Relaxed surfaces of Ba2HgSn (Fm-3m)

Miller indices refer to the conventional cell with roughly a = 8.2 Å. A slab's termination, or an adsorbate's site, needn't be the most stable one. Unless it was free, the lattice is the bulk crystal's, which may come from another functional.

A (111) slab (12 Ba, 6 Hg and 6 Sn atoms), relaxed in r2SCAN+rVV10:
24
Lattice="5.919 0 0 0 10.2521 0 0 0 30.2986" pbc="T T F"
Hg 0 3.428 8.203
Ba 2.96 1.713 9.058
Ba 0 6.836 9.098
Sn 0 0.02 10.275
Sn 2.96 5.118 10.259
Ba 0 3.421 11.621
Ba 2.96 8.545 11.558
Hg 2.96 1.702 12.649
Hg 0 6.843 12.667
Ba 0 0.006 13.949
Ba 2.96 5.125 13.954
Sn 0 3.417 15.149
Sn 2.96 8.543 15.149
Ba 2.96 1.71 16.345
Ba 0 6.828 16.349
Hg 2.96 5.133 17.65
Hg 0 10.244 17.631
Ba 0 3.414 18.678
Ba 2.96 8.542 18.74
Sn 2.96 1.717 20.04
Sn 0 6.814 20.024
Ba 2.96 5.121 21.241
Ba 0 10.251 21.201
Hg 0 3.406 22.096

A (111) slab (6 Ba, 3 Hg and 3 Sn atoms), relaxed in r2SCAN+rVV10 with the first 4 atoms held:
12
Lattice="5.919 0 0 -2.9595 5.126 0 0 0 29.0904" pbc="T T F"
Ba 0 0 12.733
Sn 0 3.417 13.941
Ba 2.96 1.709 15.149
Hg 0 0 16.358
Ba 2.96 1.709 7.941
Sn 0 0 9.049
Ba 0 3.417 10.363
Hg 2.96 1.709 11.462
Ba 0 3.417 17.482
Sn 2.96 1.709 18.81
Ba 0 0 20.044
Hg 0 3.417 20.904

A (110) slab (10 Ba, 5 Hg and 5 Sn atoms), relaxed in r2SCAN+rVV10:
20
Lattice="5.919 0 0 0 8.3708 0 0 0 27.6381" pbc="T T F"
Ba 2.96 2.027 7.861
Ba 2.96 6.344 7.861
Sn 0 0 8.019
Hg 0 4.185 8.115
Hg 2.96 0 10.746
Sn 2.96 4.185 10.744
Ba 0 2.075 10.908
Ba 0 6.296 10.908
Sn 0 0 13.819
Ba 2.96 2.084 13.819
Hg 0 4.185 13.819
Ba 2.96 6.286 13.819
Ba 0 2.075 16.73
Ba 0 6.296 16.73
Hg 2.96 0 16.892
Sn 2.96 4.185 16.894
Hg 0 4.185 19.523
Sn 0 0 19.619
Ba 2.96 2.027 19.777
Ba 2.96 6.344 19.777

A (331) slab (28 Ba, 14 Hg and 14 Sn atoms), relaxed in r2SCAN+rVV10:
56
Lattice="11.8381 0 0 2.9595 12.9003 0 0 0 29.2428" pbc="T T F"
Hg 5.891 3.676 8.222
Ba 2.846 2.185 8.368
Ba 8.947 2.217 8.416
Sn 5.908 0.334 8.9
Sn 11.812 0.078 9.001
Ba 11.753 11.042 9.187
Ba 5.96 11.078 9.301
Ba 5.83 6.666 10.011
Hg 2.93 9.009 9.971
Hg 8.848 8.742 10.053
Ba 11.873 6.704 10.283
Sn 2.953 4.663 10.933
Sn 8.84 4.856 10.861
Ba 11.775 2.748 11.347
Ba 5.958 2.715 11.52
Hg 8.896 0.684 11.602
Hg 2.936 0.892 11.613
Ba 8.848 11.577 12.172
Ba 2.993 11.587 12.292
Sn 5.937 9.342 12.481
Sn 11.829 9.516 12.454
Ba 2.925 7.449 13.223
Ba 8.922 7.438 13.316
Hg 5.929 5.611 13.422
Hg 11.865 5.325 13.661
Ba 8.833 3.39 14.249
Ba 3.015 3.41 14.321
Sn 11.845 1.482 14.568
Sn 5.912 1.234 14.674
Ba 5.863 12.206 14.922
Ba 11.884 12.226 14.994
Hg 8.852 10.291 15.582
Hg 2.949 10.005 15.821
Ba 11.794 8.178 15.927
Ba 5.954 8.167 16.019
Sn 8.888 6.101 16.789
Sn 2.942 6.274 16.762
Ba 5.886 4.029 16.951
Ba 11.869 4.039 17.071
Hg 2.983 1.824 17.63
Hg 8.861 2.032 17.64
Ba 11.799 0 17.723
Ba 8.942 12.868 17.896
Sn 5.925 10.953 18.31
Sn 11.877 10.76 18.382
Ba 8.844 8.912 18.96
Hg 11.869 6.874 19.189
Ba 3.048 8.95 19.232
Hg 5.948 6.607 19.271
Ba 2.918 4.539 19.942
Ba 8.964 4.574 20.056
Sn 5.945 2.637 20.242
Sn 11.849 2.382 20.342
Ba 8.81 0.499 20.826
Ba 3.073 0.53 20.875
Hg 2.988 11.94 21.021
